Relaxed point defects in Cd2LiAl2NaF12 (P312)

Each is one defect in a periodic cell, named by the atoms that it adds and removes. Nearby atoms may have rearranged, and its site needn't be the most stable one. Unless it was free, the lattice is the bulk crystal's, which may come from another functional.

F in place of one Al atom (Al7Cd8F49Li4Na4, charge -3, atomic moments summing to 1 μB), loosely relaxed in r2SCAN+rVV10:
72
Lattice="0 0 9.5932 10.1169 0 0 5.0585 8.7615 0" pbc="T T T"
Li 5.093 2.876 0.106
Al 5.08 5.818 0.232
Li 7.574 7.279 0.211
Li 12.68 7.264 0.222
F 9.229 1.503 0.698
F 1.654 2.812 0.668
F 9.36 4.385 0.732
F 6.876 2.716 0.942
F 1.762 0.184 0.961
F 11.597 5.782 0.975
F 9.366 7.125 1.042
F 6.929 0.154 1.094
F 3.971 1.53 1.089
F 4.308 4.466 1.161
F 6.583 5.787 1.194
F 4.285 7.083 1.196
Cd 5.058 0.034 2.426
Cd 12.476 4.124 2.442
Cd 10.218 0.569 2.629
Cd 7.954 4.021 2.575
F 9.516 5.521 3.031
F 8.592 1.923 3.096
F 1.767 2.035 3.08
F 10.394 3.79 3.204
F 6.352 3.078 3.769
F 12.163 5.997 3.752
F 6.65 8.265 3.844
F 4.354 1.528 3.905
F 9.076 7.614 3.949
F 14.088 7.701 3.925
F 11.749 8.571 3.896
F 4.009 4.015 3.958
F 7.177 5.813 4.012
Na 5.064 5.87 4.41
Al 5.021 2.826 4.908
Al 7.648 7.296 4.937
Al 12.583 7.329 4.863
Na 8.086 1.701 5.144
Na 10.136 5.139 5.078
Na 1.995 1.78 5.187
F 10.163 1.085 5.607
F 8.519 3.713 5.631
F 11.546 3.79 5.828
F 5.969 1.633 5.892
F 5.627 4.222 5.919
F 13.519 6.127 5.895
F 11.091 7.053 5.853
F 6.177 7.028 6.014
F 8.11 8.727 5.971
F 3.745 2.648 6.122
F 8.559 6.306 6.109
F 13.028 8.525 6.122
Cd 10.102 8.687 7.072
Cd 7.443 4.61 7.215
Cd 4.95 8.486 7.224
Cd 2.8 4.417 7.268
F 1.169 1.404 8.321
F 8.262 2.623 8.335
F 10.807 4.642 8.383
F 6.033 1.367 8.628
F 3.467 2.717 8.629
F 10.889 7.176 8.622
F 13.32 8.733 8.645
F 3.365 0.097 8.651
F 5.747 4.509 8.716
F 3.601 5.888 8.729
F 8.532 5.98 8.654
F 5.866 7.068 8.748
Li 10.107 2.918 9.224
Al 2.543 1.436 9.521
Al 7.603 1.406 9.526
Al 10.102 5.838 9.556

Na in place of one F atom (Al8Cd8F47Li4Na5, charge +2), relaxed in r2SCAN+rVV10:
72
Lattice="0 0 9.5932 10.1169 0 0 5.0585 8.7615 0" pbc="T T T"
Al 7.563 1.495 0.007
Al 10.165 5.859 -0.001
Li 10.106 2.988 0.17
F 4.347 4.565 0.911
F 11.735 5.902 0.904
F 6.914 0.118 0.969
F 6.699 2.713 1.033
F 1.838 2.819 0.967
F 4.319 7.218 0.952
F 9.028 1.561 1.092
F 9.422 4.59 1.075
F 6.528 5.822 1.066
F 9.543 7.16 1.063
F 3.256 0.797 1.302
Na 7.545 7.523 1.823
Cd 5.26 0.01 2.433
Cd 7.57 4.298 2.39
Cd 12.711 4.506 2.372
Cd 14.57 8.754 2.555
F 4.418 1.635 3.648
F 6.602 8.511 3.632
F 12.209 8.61 3.611
F 4.351 4.167 3.733
F 11.778 6.107 3.655
F 14.1 7.011 3.725
F 8.915 7.482 3.706
F 6.558 2.892 3.755
F 11.546 3.155 3.753
F 6.902 6.021 3.8
F 9.474 1.689 3.878
F 9.204 4.181 3.898
Na 2.508 1.507 4.575
Al 5.071 2.902 4.781
Na 9.991 5.928 4.82
Al 12.631 7.232 4.758
Al 7.477 7.39 4.807
Al 10.161 3.011 4.886
Na 7.619 1.474 4.958
Na 5.073 5.766 5.032
F 11.136 7.526 5.688
F 5.699 1.57 5.811
F 3.597 2.975 5.828
F 13.181 5.924 5.818
F 13.508 8.436 5.772
F 8.269 8.629 5.849
F 10.96 1.743 5.93
F 5.929 4.051 5.883
F 10.85 4.293 5.919
F 6.066 7.464 5.907
F 8.759 2.884 6.026
F 8.171 6.183 6.002
Cd 5.104 0.041 7.232
Cd 10.033 0.163 7.224
Cd 7.688 4.323 7.248
Cd 12.637 4.369 7.268
Li 7.608 7.294 7.79
F 3.19 0.2 8.502
F 8.252 0.209 8.54
F 5.863 4.649 8.516
F 3.643 5.963 8.49
F 10.922 7.105 8.486
F 6.052 1.566 8.597
F 3.504 2.733 8.639
F 10.828 4.473 8.619
F 8.652 5.926 8.576
F 5.92 7.245 8.588
F 8.4 2.783 8.689
F 0.973 1.372 8.819
Li 5.223 3.155 9.425
Li 12.663 7.293 9.442
Al 2.559 1.569 9.507
Al 5.107 5.922 9.557

Na in place of one Al atom (Al7Cd8F48Li4Na5, charge -2), relaxed in r2SCAN+rVV10:
72
Lattice="0 0 9.5932 10.1169 0 0 5.0585 8.7615 0" pbc="T T T"
Al 7.594 1.459 0
Li 5.016 2.888 0.001
Al 5.057 5.836 0
Al 10.113 5.845 0
Li 7.587 7.358 0.003
F 6.918 0.12 1.018
F 9.067 1.519 1.017
F 6.835 2.749 1.014
F 4.373 4.531 1.017
F 9.377 4.542 1.014
F 6.552 5.85 1.016
F 11.612 5.93 1.018
F 4.233 7.09 1.018
F 9.324 7.089 1.017
F 4.339 1.617 1.145
F 11.604 2.951 1.14
F 6.821 8.58 1.144
Cd 0.019 0.024 2.313
Cd 5.027 0 2.312
Cd 2.545 4.352 2.313
Cd 7.588 4.381 2.331
F 9.404 1.664 3.698
F 4.329 4.164 3.698
F 11.989 5.997 3.742
F 9.031 7.31 3.7
F 14.103 7.381 3.741
F 11.848 8.519 3.74
F 4.417 1.596 3.808
F 6.547 2.976 3.752
F 11.583 3.021 3.805
F 9.324 4.179 3.752
F 6.893 5.981 3.755
F 6.764 8.516 3.809
Na 7.587 1.433 4.801
Na 2.53 1.458 4.775
Al 5.072 2.928 4.793
Al 10.104 2.925 4.792
Na 5.036 5.853 4.803
Na 10.14 5.851 4.802
Al 7.589 7.283 4.794
Al 12.646 7.299 4.801
F 10.767 1.588 5.761
F 3.582 3.021 5.762
F 8.635 2.974 5.844
F 5.849 4.176 5.843
F 8.283 5.988 5.844
F 8.414 8.527 5.764
F 5.763 1.663 5.888
F 10.855 4.155 5.887
F 13.299 5.994 5.858
F 6.148 7.317 5.889
F 11.188 7.388 5.857
F 13.452 8.519 5.856
Cd 0.049 0.009 7.281
Cd 5.024 0.036 7.282
Cd 2.514 4.332 7.281
Cd 7.589 4.379 7.261
F 10.85 1.649 8.426
F 3.595 2.922 8.427
F 8.324 8.573 8.431
F 8.277 0.12 8.58
F 6.127 1.514 8.571
F 8.351 2.754 8.583
F 5.802 4.536 8.583
F 10.802 4.549 8.57
F 3.555 5.912 8.581
F 8.615 5.851 8.582
F 5.836 7.081 8.572
F 10.932 7.107 8.58
Na 2.529 1.464 9.59
Li 10.161 2.892 9.592
Li 12.646 7.3 9.589

Na in place of one Al atom (Al7Cd8F48Li4Na5, charge -1, atomic moments summing to 0.9 μB), relaxed in r2SCAN+rVV10:
72
Lattice="0 0 9.5932 10.1169 0 0 5.0585 8.7615 0" pbc="T T T"
Na 2.526 1.46 0
Al 5.057 5.837 0
Li 7.584 7.297 0.001
F 6.928 0.12 1.023
F 9.08 1.52 1.009
F 6.832 2.744 1.016
F 4.368 4.519 1.014
F 9.383 4.54 1.014
F 6.551 5.852 1.016
F 11.609 5.935 1.02
F 4.23 7.084 1.021
F 9.32 7.098 1.013
F 4.345 1.574 1.107
F 11.642 2.979 1.106
F 6.782 8.589 1.109
Cd 10.086 0.001 2.335
Cd 2.548 4.408 2.336
Cd 7.589 4.381 2.339
Cd 10.132 8.73 2.336
F 9.421 1.644 3.72
F 6.53 2.981 3.748
F 4.3 4.16 3.722
F 9.331 4.163 3.746
F 6.906 5.995 3.749
F 11.967 6.01 3.744
F 9.042 7.336 3.723
F 14.104 7.358 3.743
F 11.868 8.534 3.743
F 4.402 1.608 3.766
F 11.583 3.004 3.764
F 6.78 8.525 3.767
Na 2.53 1.459 4.772
Na 7.589 1.456 4.802
Al 5.062 2.921 4.794
Al 10.116 2.921 4.793
Na 5.055 5.841 4.802
Na 10.12 5.843 4.803
Al 7.588 7.297 4.795
Al 12.646 7.301 4.799
F 10.787 1.603 5.805
F 3.585 2.997 5.807
F 8.654 2.98 5.849
F 8.392 8.538 5.808
F 5.75 1.641 5.867
F 5.842 4.158 5.851
F 10.884 4.156 5.864
F 8.27 6.003 5.851
F 13.319 6.006 5.852
F 6.135 7.342 5.867
F 11.189 7.366 5.852
F 13.433 8.531 5.851
Cd 5.076 0.009 7.256
Cd 7.588 4.38 7.253
Cd 12.63 4.39 7.256
Cd 5.058 8.741 7.256
F 10.838 1.598 8.469
F 3.55 2.957 8.471
F 8.371 8.586 8.472
F 8.265 0.12 8.575
F 6.106 1.513 8.58
F 8.348 2.747 8.577
F 5.796 4.537 8.58
F 10.81 4.532 8.575
F 3.561 5.921 8.576
F 8.619 5.852 8.58
F 5.845 7.094 8.577
F 10.937 7.096 8.575
Al 7.592 1.459 9.592
Li 5.061 2.917 9.592
Li 10.121 2.924 9.591
Al 10.115 5.843 9.592
Li 12.646 7.3 9.589

Li in place of one F atom (Al8Cd8F47Li5Na4, charge +2), relaxed in r2SCAN+rVV10:
72
Lattice="0 0 9.5932 10.1169 0 0 5.0585 8.7615 0" pbc="T T T"
Al 2.531 1.457 0.026
Li 5.064 2.862 0.015
Al 5.018 5.843 0.001
Li 7.583 7.324 0.026
Al 10.071 5.827 0.098
F 6.94 0.145 1.015
F 1.736 0.165 0.999
F 4.009 1.47 1.049
F 9.175 1.559 0.98
F 6.862 2.733 0.984
F 4.114 7.063 0.988
F 1.707 2.746 1.083
F 4.441 4.489 1.062
F 11.58 5.943 1.063
F 6.444 6.087 1.098
F 9.251 7.071 1.104
F 9.439 4.455 1.318
Li 10.191 2.826 2.042
Cd 7.315 4.472 2.241
Cd 2.661 4.61 2.343
Cd 5.025 8.579 2.302
Cd 10.167 8.704 2.356
F 9.484 1.862 3.628
F 4.489 1.643 3.695
F 11.297 3.343 3.655
F 14.111 7.278 3.713
F 6.784 8.459 3.688
F 11.943 8.565 3.714
F 6.548 3.096 3.774
F 4.279 4.174 3.77
F 11.927 6.039 3.815
F 9.108 7.318 3.811
F 7.011 5.926 3.852
Na 2.55 1.484 4.502
Na 7.599 1.519 4.743
Al 5.06 2.921 4.819
Na 5.085 5.848 4.847
Al 7.633 7.32 4.836
Al 12.673 7.349 4.821
Al 10.226 2.834 4.972
Na 10.18 5.858 5.016
F 8.664 3.285 5.543
F 10.875 1.503 5.8
F 3.528 2.916 5.79
F 8.345 8.65 5.8
F 13.55 8.622 5.762
F 5.778 1.66 5.864
F 5.749 4.158 5.937
F 13.339 6.063 5.9
F 6.164 7.352 5.866
F 11.25 7.48 5.901
F 10.941 4.076 5.982
F 8.321 6.088 5.99
Cd 5.003 0.05 7.246
Cd 7.507 4.439 7.245
Cd 2.636 4.36 7.26
Cd 5.083 8.672 7.268
F 1.071 1.521 8.521
F 8.373 2.697 8.455
F 3.215 0.115 8.616
F 8.325 0.122 8.575
F 6.083 1.5 8.602
F 3.334 2.746 8.645
F 3.522 5.85 8.608
F 5.836 7.076 8.583
F 10.773 7.11 8.628
F 5.781 4.508 8.665
F 10.808 4.526 8.675
F 8.517 5.714 8.801
Li 10.11 2.884 9.081
Li 12.552 7.311 9.524
Al 7.607 1.443 9.559

Li in place of one F atom (Al8Cd8F47Li5Na4, charge -2), loosely relaxed in r2SCAN+rVV10:
72
Lattice="0 0 9.5932 10.1169 0 0 5.0585 8.7615 0" pbc="T T T"
Al 2.512 1.44 0.009
Li 12.786 7.376 0.009
Al 7.618 1.557 0.111
Al 5.179 5.853 0.073
Li 5.069 2.937 0.229
Li 7.665 7.248 0.287
F 1.614 2.781 0.717
F 9.655 4.467 0.685
F 11.822 5.921 0.68
F 4.31 4.568 0.879
F 9.503 7.114 1.042
F 4.367 7.208 0.976
F 1.722 0.207 1.083
F 3.985 1.473 1.064
F 9.192 1.732 1.056
F 6.787 2.734 1.125
F 6.618 5.884 1.109
F 7.103 0.164 1.173
Li 10.359 3.226 1.884
Cd 9.981 0.111 2.457
Cd 10.3 8.732 2.495
Cd 12.679 4.502 2.682
Cd 8.054 4.192 2.998
F 10.965 2.203 3.331
F 11.495 6.789 3.392
F 4.812 4.102 3.579
F 13.903 7.464 3.746
F 4.401 1.583 3.835
F 8.944 7.486 3.821
F 6.847 6.022 3.861
F 6.611 8.498 3.878
F 8.901 1.382 4.08
F 6.729 0.231 4.186
F 6.707 2.714 4.228
Na 10.122 5.692 4.614
Na 2.424 1.566 4.681
Al 9.898 2.701 4.717
Na 4.88 5.874 4.695
Al 5.101 2.923 4.835
Al 12.418 7.455 4.768
Al 7.515 7.311 4.858
F 11.03 3.873 5.411
F 12.953 5.882 5.486
F 3.5 3.148 5.639
Na 7.511 1.464 5.819
F 10.612 1.466 5.845
F 8.385 6.104 5.885
F 10.972 7.345 5.863
F 8.109 8.638 5.942
F 8.716 3.21 5.984
F 5.714 4.253 5.98
F 6.077 7.144 5.962
F 13.357 8.262 6.107
F 5.439 1.734 6.173
Cd 2.711 4.443 7.225
Cd 7.529 4.617 7.283
Cd 5.109 8.567 7.325
Cd 9.914 8.73 7.291
F 10.843 4.687 8.178
F 1.062 1.43 8.446
F 3.793 6.07 8.413
F 3.379 2.608 8.492
F 10.988 7.288 8.526
F 8.308 2.797 8.553
F 5.843 4.494 8.645
F 8.707 6.055 8.56
F 3.185 0.028 8.717
F 8.418 0.262 8.693
F 6.117 1.411 8.715
F 6.081 7.071 8.65
Li 10.195 3.031 8.991
Al 10.266 5.925 9.475

Li in place of one F atom (Al8Cd8F47Li5Na4, charge +1, atomic moments summing to 0.5 μB), loosely relaxed in r2SCAN+rVV10:
72
Lattice="0 0 9.5932 10.1169 0 0 5.0585 8.7615 0" pbc="T T T"
Al 2.537 1.44 0.04
Al 7.608 1.495 0.007
Al 5.091 5.813 0.027
Li 5.098 2.885 0.071
Li 7.618 7.26 0.095
F 11.707 5.948 0.948
F 1.781 0.14 1.047
F 6.959 0.167 1.048
F 9.19 1.562 1.001
F 6.873 2.781 0.999
F 9.703 4.367 0.974
F 4.383 4.481 1.024
F 4.208 7.059 1.005
F 4.026 1.481 1.055
F 1.725 2.722 1.088
F 6.541 5.908 1.088
F 9.357 7.024 1.079
Li 10.156 2.841 2.046
Cd 12.737 4.556 2.327
Cd 5.017 8.603 2.331
Cd 10.148 8.731 2.349
Cd 7.721 4.464 2.5
F 11.35 3.199 3.636
F 4.395 1.606 3.743
F 9.463 1.78 3.655
F 14.06 7.301 3.73
F 11.887 8.565 3.728
F 6.448 3.024 3.778
F 4.172 4.139 3.821
F 11.893 6.041 3.751
F 6.835 6.093 3.817
F 9.001 7.431 3.789
F 6.699 8.576 3.771
Na 2.494 1.528 4.626
Na 7.576 1.505 4.752
Al 5.026 2.898 4.83
Na 5.02 5.83 4.842
Na 10.061 5.849 4.814
Al 12.609 7.333 4.815
Al 7.541 7.366 4.844
Al 10.16 2.864 4.932
F 8.621 3.191 5.658
F 13.458 8.583 5.819
F 5.753 1.632 5.879
F 10.79 1.567 5.863
F 3.54 2.888 5.872
F 5.732 4.149 5.932
F 10.917 4.144 5.857
F 13.279 6.045 5.872
F 8.259 6.085 5.918
F 6.084 7.355 5.904
F 11.15 7.414 5.851
F 8.269 8.646 5.87
Cd 4.995 0.041 7.246
Cd 2.661 4.375 7.243
Cd 7.514 4.451 7.244
Cd 5.055 8.678 7.306
F 8.392 2.714 8.474
F 10.911 4.582 8.481
F 8.334 0.153 8.619
F 1.061 1.513 8.567
F 6.091 1.497 8.621
F 5.779 4.484 8.627
F 3.618 5.9 8.566
F 5.908 7.086 8.633
F 10.873 7.17 8.592
F 3.23 0.094 8.651
F 3.331 2.728 8.65
F 8.626 5.79 8.677
Li 10.14 2.978 9.108
Li 12.651 7.342 9.541
Al 10.178 5.838 9.584

Cd in place of one F atom (Al8Cd9F47Li4Na4, charge +1), loosely relaxed in r2SCAN+rVV10:
72
Lattice="0 0 9.5932 10.1169 0 0 5.0585 8.7615 0" pbc="T T T"
Al 2.524 1.403 0.004
Li 5.045 2.901 0.035
Al 5.07 5.837 0.007
Li 7.594 7.25 0.033
Li 12.668 7.317 0.016
F 9.509 4.392 0.806
F 6.599 5.785 0.944
F 1.847 0.091 1.046
F 6.85 0.122 0.973
F 4.009 1.536 1.042
F 9.084 1.485 0.958
F 1.705 2.701 0.961
F 6.79 2.724 0.965
F 4.341 4.504 0.989
F 11.653 5.873 0.965
F 9.346 7.004 1.033
F 4.31 7.11 1.028
Cd 5.041 0.034 2.315
Cd 2.546 4.312 2.291
Cd 7.606 4.285 2.35
Cd 10.119 0.024 2.353
Cd 9.808 5.329 3.469
F 9.46 1.766 3.681
F 6.451 2.935 3.688
F 11.637 2.907 3.735
F 4.194 4.109 3.736
F 11.914 6.042 3.688
F 6.814 6.076 3.668
F 14.02 7.441 3.723
F 11.813 8.601 3.718
F 4.353 1.567 3.787
F 9.023 7.433 3.76
F 6.739 8.554 3.812
Na 7.638 1.515 4.75
Na 4.957 5.865 4.681
Al 5.039 2.901 4.765
Al 10.24 2.859 4.848
Al 7.525 7.26 4.799
Al 12.556 7.357 4.777
Na 2.549 1.377 4.886
F 8.721 3.158 5.715
F 8.232 5.88 5.737
F 11.057 4.139 5.784
F 5.758 4.208 5.782
F 13.233 6.047 5.825
F 11.072 7.433 5.783
F 10.768 1.561 5.895
F 5.825 1.701 5.864
F 3.624 2.889 5.882
F 6.082 7.26 5.879
F 8.32 8.42 5.94
F 13.356 8.569 5.857
Na 10.12 5.813 6.73
Cd 5.034 0.146 7.222
Cd 7.427 4.3 7.22
Cd 2.772 4.359 7.254
Cd 5.008 8.651 7.253
F 10.95 4.588 8.43
F 8.372 2.69 8.488
F 5.647 4.48 8.524
F 8.67 5.822 8.475
F 10.86 7.127 8.521
F 3.289 0.075 8.644
F 8.254 0.1 8.562
F 1.037 1.41 8.569
F 6.067 1.548 8.574
F 3.342 2.656 8.574
F 3.569 5.959 8.582
F 5.899 7.083 8.592
Li 10.124 2.818 9.505
Al 7.579 1.445 9.561
Al 10.159 5.804 9.554

Cd in place of one F atom (Al8Cd9F47Li4Na4, charge +3), loosely relaxed in r2SCAN+rVV10:
72
Lattice="0 0 9.5932 10.1169 0 0 5.0585 8.7615 0" pbc="T T T"
Li 10.14 2.905 0.05
Al 2.523 1.451 0.126
Li 7.574 7.326 0.145
F 6.983 0.058 0.82
F 11.68 5.958 0.945
F 4.181 7.126 0.871
F 4.094 1.502 1.015
F 9.117 1.491 0.976
F 6.728 2.566 1.001
F 4.402 4.539 1.007
F 1.879 2.854 1.099
F 9.514 4.55 1.077
F 6.491 6.004 1.07
F 9.404 7.057 1.13
F 1.779 0.235 1.234
Cd 5.305 0.118 2.262
Cd 6.354 4.247 2.303
Cd 12.709 4.607 2.379
Cd 14.949 8.651 2.381
Cd 9.475 5.546 3.057
F 10.699 3.669 3.549
F 13.885 6.903 3.477
F 4.466 1.673 3.617
F 12.109 8.645 3.606
F 4.435 4.205 3.658
F 11.514 6.137 3.66
F 9.018 7.586 3.733
F 7.291 5.717 3.753
F 9.486 1.583 3.869
F 6.492 8.12 3.916
F 6.61 2.898 3.956
Na 2.513 1.221 4.299
Al 12.552 7.269 4.673
Al 5.027 2.87 4.83
Al 7.667 7.183 4.906
Al 10.17 2.774 4.99
Na 4.909 5.935 5.003
Na 7.605 1.319 5.136
F 3.398 2.877 5.55
F 13.778 8.227 5.626
F 8.652 3.136 5.731
F 12.941 5.835 5.708
F 8.674 5.916 5.712
F 0.895 1.493 5.806
F 11.217 7.731 5.764
F 5.623 1.624 5.904
F 8.248 8.555 5.878
F 11.005 3.962 5.955
F 5.632 4.14 5.955
F 6.396 6.892 6.113
Na 10.568 5.913 6.667
Cd 7.512 4.474 7.206
Cd 5.271 8.683 7.227
Cd 4.868 0.148 7.324
Cd 2.732 4.153 7.252
F 8.414 0.211 8.391
F 3.619 5.849 8.434
F 6.175 1.535 8.476
F 10.903 4.58 8.534
F 10.854 7.158 8.507
F 3.428 2.569 8.555
F 8.403 2.844 8.575
F 5.819 4.516 8.647
F 8.662 5.887 8.577
F 5.942 7.137 8.618
F 3.158 0.046 8.741
F 1.063 1.541 8.665
Li 5.111 2.798 9.438
Li 12.686 7.351 9.367
Al 7.679 1.457 9.483
Al 5.054 5.894 9.515
Al 10.165 5.854 9.567

Cd in place of one F atom (Al8Cd9F47Li4Na4, charge +2, atomic moments summing to 0.6 μB), loosely relaxed in r2SCAN+rVV10:
72
Lattice="0 0 9.5932 10.1169 0 0 5.0585 8.7615 0" pbc="T T T"
Al 2.515 1.406 0.004
Al 10.146 5.803 0.036
Li 7.572 7.292 0.033
F 6.878 0.106 0.937
F 4.016 1.547 1.008
F 9.076 1.5 0.974
F 1.73 2.729 0.97
F 6.748 2.673 0.955
F 4.406 4.49 0.975
F 6.57 5.878 0.95
F 11.639 5.872 1.035
F 4.265 7.104 0.983
F 1.831 0.114 1.066
F 9.479 4.457 1.066
F 9.341 7 1.116
Cd 7.363 4.308 2.249
Cd 5.088 0.085 2.275
Cd 2.637 4.329 2.274
Cd 15.123 8.752 2.339
Cd 9.76 5.438 3.396
F 4.395 1.632 3.704
F 9.479 1.77 3.719
F 6.528 2.953 3.724
F 11.518 3.09 3.729
F 4.295 4.155 3.691
F 6.925 5.997 3.701
F 11.829 5.976 3.715
F 13.979 7.337 3.665
F 9.034 7.464 3.745
F 11.81 8.549 3.706
F 6.679 8.478 3.813
Na 2.552 1.397 4.682
Na 4.994 5.888 4.716
Na 7.626 1.455 4.759
Al 5.059 2.92 4.759
Al 7.559 7.271 4.824
Al 12.549 7.308 4.773
Al 10.249 2.803 4.938
F 8.698 3.148 5.677
F 8.359 5.897 5.714
F 5.79 1.685 5.835
F 3.579 2.912 5.784
F 10.97 4.143 5.846
F 5.768 4.204 5.801
F 13.215 5.988 5.804
F 11.09 7.436 5.813
F 13.424 8.51 5.807
F 10.871 1.53 5.91
F 6.156 7.198 5.923
F 8.316 8.492 5.897
Na 10.161 5.845 6.832
Cd 5.01 0.153 7.226
Cd 2.727 4.314 7.246
Cd 7.45 4.322 7.208
Cd 5.042 8.641 7.245
F 8.283 0.117 8.527
F 6.099 1.548 8.528
F 3.341 2.632 8.534
F 8.391 2.74 8.526
F 5.688 4.493 8.527
F 1.024 1.42 8.585
F 10.891 4.535 8.554
F 8.656 5.779 8.569
F 3.541 5.911 8.565
F 5.888 7.085 8.575
F 10.835 7.109 8.575
F 3.272 0.056 8.652
Al 7.599 1.439 9.532
Li 10.142 2.835 9.545
Li 5.039 2.886 9.547
Al 5.052 5.845 9.561
Li 12.665 7.316 9.575

Cd in place of one Na atom (Al8Cd9F48Li4Na3, charge +1), loosely relaxed in r2SCAN+rVV10:
72
Lattice="0 0 9.5932 10.1169 0 0 5.0585 8.7615 0" pbc="T T T"
Li 5.054 2.918 -0.001
Al 5.066 5.837 0.001
Al 10.109 5.836 0.001
Li 7.588 7.309 0.003
Li 12.647 7.301 0.002
F 1.814 0.146 1.021
F 6.903 0.133 1.01
F 4.031 1.501 1.018
F 9.093 1.527 1.004
F 1.747 2.743 1.012
F 6.784 2.732 1.007
F 4.365 4.506 1.008
F 9.42 4.505 1.007
F 6.562 5.903 1.011
F 11.611 5.909 1.008
F 4.252 7.1 1.01
F 9.308 7.107 1.012
Cd 7.589 4.381 2.303
Cd 12.663 4.426 2.303
Cd 10.147 8.724 2.304
Cd 15.128 8.755 2.305
F 4.414 1.64 3.73
F 9.447 1.637 3.736
F 6.563 2.982 3.734
F 11.547 2.997 3.724
F 4.275 4.136 3.74
F 9.315 4.194 3.733
F 6.894 5.965 3.739
F 11.985 5.999 3.736
F 9.033 7.376 3.747
F 14.105 7.38 3.735
F 6.795 8.497 3.735
F 11.848 8.527 3.736
Na 7.587 1.43 4.799
Cd 2.529 1.457 4.8
Al 5.141 2.97 4.794
Al 10.034 2.966 4.791
Na 5.033 5.856 4.793
Na 10.145 5.856 4.797
Al 7.589 7.206 4.799
Al 12.647 7.302 4.796
F 5.716 1.634 5.847
F 10.909 4.13 5.841
F 10.755 1.632 5.853
F 3.626 3.009 5.857
F 8.613 2.988 5.852
F 5.866 4.192 5.853
F 8.29 5.967 5.856
F 13.31 5.999 5.855
F 6.144 7.365 5.852
F 11.188 7.378 5.857
F 8.376 8.499 5.864
F 13.444 8.526 5.856
Cd 7.587 4.382 7.288
Cd 12.63 4.426 7.289
Cd 15.147 8.722 7.287
Cd 10.164 8.754 7.287
F 3.248 0.139 8.577
F 8.274 0.131 8.583
F 1.032 1.498 8.57
F 6.086 1.527 8.584
F 3.317 2.737 8.568
F 8.395 2.73 8.58
F 5.757 4.508 8.584
F 10.809 4.509 8.581
F 3.565 5.912 8.584
F 8.612 5.904 8.587
F 5.87 7.109 8.588
F 10.923 7.101 8.586
Al 2.531 1.461 9.59
Al 7.589 1.469 9.591
Li 10.124 2.916 9.589

Cd in place of one Al atom (Al7Cd9F48Li4Na4, charge -1), loosely relaxed in r2SCAN+rVV10:
72
Lattice="0 0 9.5932 10.1169 0 0 5.0585 8.7615 0" pbc="T T T"
Li 10.049 2.951 0.004
Al 10.126 5.845 -0.001
Li 7.593 7.23 0.001
F 6.92 0.116 1.024
F 9.083 1.502 1.003
F 6.843 2.747 1.012
F 4.348 4.526 1.003
F 9.375 4.552 1.015
F 6.546 5.845 1.014
F 11.614 5.936 1.025
F 4.229 7.09 1.023
F 9.334 7.115 1
F 4.385 1.63 1.15
F 11.571 2.981 1.153
F 6.809 8.532 1.152
Cd 7.587 4.38 2.345
Cd 12.657 4.405 2.349
Cd 10.135 8.738 2.35
Cd 15.146 8.757 2.351
F 9.416 1.651 3.708
F 6.526 2.977 3.744
F 4.312 4.161 3.706
F 9.33 4.159 3.746
F 6.904 5.998 3.746
F 11.965 6.011 3.746
F 9.036 7.325 3.705
F 14.104 7.351 3.746
F 11.873 8.534 3.743
F 4.402 1.594 3.79
F 11.593 3.016 3.792
F 6.767 8.53 3.792
Na 2.529 1.458 4.785
Na 7.586 1.46 4.796
Al 5.058 2.92 4.794
Al 10.116 2.918 4.795
Na 5.062 5.838 4.8
Na 10.116 5.835 4.796
Al 7.59 7.299 4.794
Al 12.646 7.3 4.798
F 10.778 1.589 5.789
F 3.576 3.015 5.786
F 8.651 2.973 5.848
F 5.842 4.16 5.847
F 8.274 6.003 5.848
F 13.33 6.012 5.85
F 11.188 7.352 5.848
F 8.413 8.535 5.787
F 13.421 8.536 5.848
F 5.754 1.652 5.879
F 10.866 4.156 5.882
F 6.143 7.331 5.88
Cd 5.084 -0.001 7.239
Cd 7.589 4.378 7.244
Cd 12.636 4.4 7.241
Cd 15.162 8.741 7.24
F 10.796 1.641 8.433
F 3.615 2.97 8.431
F 8.354 8.53 8.431
F 8.265 0.115 8.573
F 6.101 1.497 8.585
F 8.337 2.749 8.581
F 5.804 4.55 8.58
F 10.832 4.533 8.587
F 8.629 5.843 8.579
F 3.556 5.926 8.572
F 5.834 7.111 8.586
F 10.944 7.097 8.571
Al 7.59 1.449 9.592
Cd 2.53 1.463 9.591
Li 5.121 2.955 9.592
Al 5.05 5.844 9.592
Li 12.647 7.3 9.591
